Relaxed surfaces of Ba2LiFC3 (P4/mbm)

Miller indices refer to the conventional cell with roughly a = 7.7 Å, c = 4.2 Å. A slab's termination, or an adsorbate's site, needn't be the most stable one. Unless it was free, the lattice is the bulk crystal's, which may come from another functional.

A (111) slab (16 Ba, 24 C, 8 F and 8 Li atoms), relaxed in r2SCAN with the first 22 atoms held:
56
Lattice="8.6787 0 0 2.0089 8.443 0 0 0 28.9942" pbc="T T F"
Ba 5.875 1.213 12.4
C 2.834 0.502 12.848
F 4.661 3.682 12.848
C 9 3.682 12.848
C 6.488 6.862 12.848
C 5.665 7.903 12.848
F 10.005 7.903 12.848
Ba 3.446 6.15 13.296
C 1.144 4.332 13.661
Ba 0.532 1.351 14.497
Li 3.656 2.888 14.497
Ba 6.781 4.426 14.497
Li 9 7.11 14.497
C 6.169 1.445 15.333
Ba 5.875 8.069 15.699
F 2.652 2.095 16.146
C 6.991 2.095 16.146
C 4.479 5.275 16.146
C 3.656 6.316 16.146
F 7.996 6.316 16.146
C 2.834 7.358 16.146
Ba 1.437 4.563 16.594
Ba 4.51 4.363 8.137
Li 2.501 2.036 8.473
C 1.777 3.987 8.795
F 1.293 0.875 9.232
C 4.623 1.886 9.268
Ba 7.9 2.67 9.264
C 5.608 0.973 9.398
C 2.292 5.055 9.375
Li 2.023 7.941 9.474
C 6.578 0.13 9.667
F 6.507 5.095 9.763
C 3.003 5.995 10.005
Ba 5.369 7.687 10.073
Ba 8.864 6.071 11.124
Ba 2.535 2.879 11.304
Li 6.086 4.556 11.507
C 8.073 3.192 12.035
C 7.891 2.607 16.978
Ba 9.307 8.218 17.689
Li 1.388 1.644 17.773
Ba 4.822 2.88 17.791
Li 7.161 6.032 18.672
C 6.188 8.1 18.766
Ba 3.859 6.439 18.938
F 0.894 0.655 19.318
C 2.238 3.657 19.32
F 6.003 4.749 19.302
C 5.096 0.301 19.485
C 1.483 4.749 19.485
C 9.348 5.795 19.49
Ba 7.961 3.03 19.852
C 5.929 1.063 20.178
Li 8.596 7.449 20.587
Ba 3.032 1.482 20.72

A (101) slab (12 Ba, 18 C, 6 F and 6 Li atoms), relaxed in r2SCAN with the first 16 atoms held:
42
Lattice="7.6082 0 0 0 8.6787 0 0 0 26.2845" pbc="T T F"
Ba 5.19 0.794 11.063
Ba 1.386 8.567 11.56
C 4.742 3.836 11.776
Li 0 3.013 12.227
C 3.804 3.013 12.227
F 3.804 7.353 12.227
C 2.866 2.191 12.679
Ba 6.223 6.138 12.894
Ba 2.419 5.233 13.391
C 6.67 0.501 13.606
F 0 4.018 14.057
C 0 8.357 14.057
Li 3.804 8.357 14.057
C 0.938 7.535 14.509
Ba 5.19 2.803 14.724
Ba 1.386 1.898 15.221
Ba 1.548 6.788 8.111
C 4.667 1.777 8.344
Li 5.539 8.388 8.303
C 3.801 0.833 8.621
F 3.608 5.319 8.775
Ba 6.01 4.052 9.221
C 3.054 8.566 9.214
C 6.471 7.103 9.689
Ba 2.42 3.142 9.784
Li 4.158 6.707 9.939
C 7.407 6.325 10.225
F 0.015 2.158 10.598
C 0.735 5.51 10.699
C 4.539 5.861 15.586
F 3.819 0.534 15.687
C 3.603 5.046 16.06
Li 0.354 4.664 16.346
Ba 6.224 8.228 16.501
C 2.667 4.267 16.595
C 6.858 2.804 17.07
Ba 2.206 7.319 17.063
F 7.412 6.052 17.509
C 7.605 1.859 17.664
C 0.863 0.915 17.941
Li 1.735 2.983 17.981
Ba 5.352 4.583 18.174

A (111) slab (16 Ba, 24 C, 8 F and 8 Li atoms), relaxed in r2SCAN with the first 23 atoms held:
56
Lattice="8.6787 0 0 2.0089 8.443 0 0 0 28.1586" pbc="T T F"
Ba 5.875 1.213 11.564
C 2.834 0.502 12.012
F 4.661 3.682 12.012
C 9 3.682 12.012
C 6.488 6.862 12.012
C 5.665 7.903 12.012
F 10.005 7.903 12.012
Ba 3.446 6.15 12.46
C 1.144 4.332 12.826
Ba 0.532 1.351 13.661
Li 3.656 2.888 13.661
Ba 6.781 4.426 13.661
Li 9 7.11 13.661
C 6.169 1.445 14.497
Ba 5.875 8.069 14.863
F 2.652 2.095 15.311
C 6.991 2.095 15.311
C 4.479 5.275 15.311
C 3.656 6.316 15.311
F 7.996 6.316 15.311
C 2.834 7.358 15.311
Ba 1.437 4.563 15.759
C 7.814 2.745 16.124
Ba 7.852 2.775 8.261
C 1.357 4.5 8.278
F 1.21 0.868 8.712
C 5.684 1.062 8.728
F 6.469 5.197 8.712
C 2.316 5.258 8.757
C 6.533 0.061 8.853
C 4.907 2.12 8.853
Li 4.896 4.325 8.965
Li 2.006 7.983 8.965
Ba 5.401 7.695 9.081
C 3.184 5.943 9.481
Ba 2.451 2.754 10.283
Ba 8.59 5.968 10.283
C 8.174 3.029 11.234
Li 1.512 1.13 16.77
Li 6.793 5.431 16.77
Ba 4.75 2.812 16.861
Ba 9.179 8.191 16.861
C 6.077 8.229 17.962
Ba 3.872 6.487 18.054
F 0.657 0.533 18.497
F 6.014 4.737 18.497
C 4.985 0.51 18.591
C 2.584 3.774 18.797
C 1.738 4.801 18.847
C 9.614 5.862 18.797
Ba 8.115 2.983 18.967
C 5.871 1.21 19.281
Li 4.717 4.069 19.79
Li 10.394 7.868 19.79
Ba 2.967 1.427 20.255
Ba 7.419 6.778 20.255

A (110) slab (8 Ba, 12 C, 4 F and 4 Li atoms), relaxed in r2SCAN with the first 8 atoms held:
28
Lattice="4.1755 0 0 0 10.7596 0 0 0 26.5596" pbc="T T F"
C 2.088 8.07 11.917
Ba 0 2.69 12.549
F 0 0 13.28
Li 2.088 0 13.28
F 0 5.38 13.28
Li 2.088 5.38 13.28
Ba 0 8.07 14.01
C 2.088 2.69 14.643
F 0 10.758 7.797
Li 2.088 9.778 7.912
Ba 0 2.383 8.732
C 2.088 8.314 9.292
C 2.088 1.456 10.428
Ba 0 6.246 10.423
C 2.088 2.794 10.509
C 2.088 4.107 10.543
Ba 0 9.993 10.53
C 2.088 8.159 10.587
C 2.088 2.78 15.973
Ba 0 4.613 16.029
C 2.088 9.487 16.016
Ba 0 0.867 16.137
C 2.088 6.836 16.131
C 2.088 8.174 16.05
C 2.088 2.934 17.268
Ba 0 7.763 17.828
Li 2.088 4.398 18.648
F 0 5.378 18.762

A (201) slab (16 Ba, 24 C, 8 F and 8 Li atoms), relaxed in r2SCAN with the first 22 atoms held:
56
Lattice="7.6082 0 0 0 11.2971 0 0 0 27.0482" pbc="T T F"
Ba 5.19 5.24 11.736
Ba 6.223 10.889 11.736
C 0 2.068 12.118
Li 3.804 2.068 12.118
Li 0 7.717 12.118
C 3.804 7.717 12.118
Ba 1.386 4.544 12.5
Ba 2.419 10.193 12.5
C 0.938 1.436 12.812
C 2.866 7.085 12.812
F 3.804 3.611 13.524
F 0 9.26 13.524
C 4.742 0.138 14.237
C 6.67 5.787 14.237
Ba 6.223 2.678 14.548
Ba 5.19 8.327 14.548
C 0 5.155 14.93
Li 3.804 5.155 14.93
Li 0 10.803 14.93
C 3.804 10.803 14.93
Ba 2.419 1.983 15.312
Ba 1.386 7.631 15.312
F 3.938 8.749 8.278
Ba 6.219 7.773 8.83
Ba 5.188 2.088 8.904
C 5.126 5.026 8.97
C 6.533 10.894 8.957
C 3.974 4.489 9.347
Li 4.376 10.089 9.402
C 7.521 10.152 9.444
Ba 1.329 1.336 9.741
Li 7.13 4.587 9.729
Ba 2.527 7.134 9.674
C 2.95 3.849 9.929
C 0.788 9.437 10.146
F 3.766 0.508 10.647
F 0.026 6.144 10.681
C 6.738 2.714 11.338
C 4.735 8.339 11.398
C 0.931 4.533 15.65
C 2.934 10.158 15.71
F 7.57 1.066 16.401
F 3.831 6.727 16.367
C 4.592 3.434 16.902
C 6.754 9.022 17.119
Ba 5.133 0.238 17.308
Li 3.326 8.285 17.319
Ba 6.331 5.737 17.374
C 3.716 2.719 17.604
Li 0.572 2.783 17.647
C 0.17 8.382 17.702
C 2.729 1.977 18.091
C 1.322 7.845 18.079
Ba 1.384 10.783 18.145
Ba 2.415 5.098 18.218
F 0.134 4.122 18.771
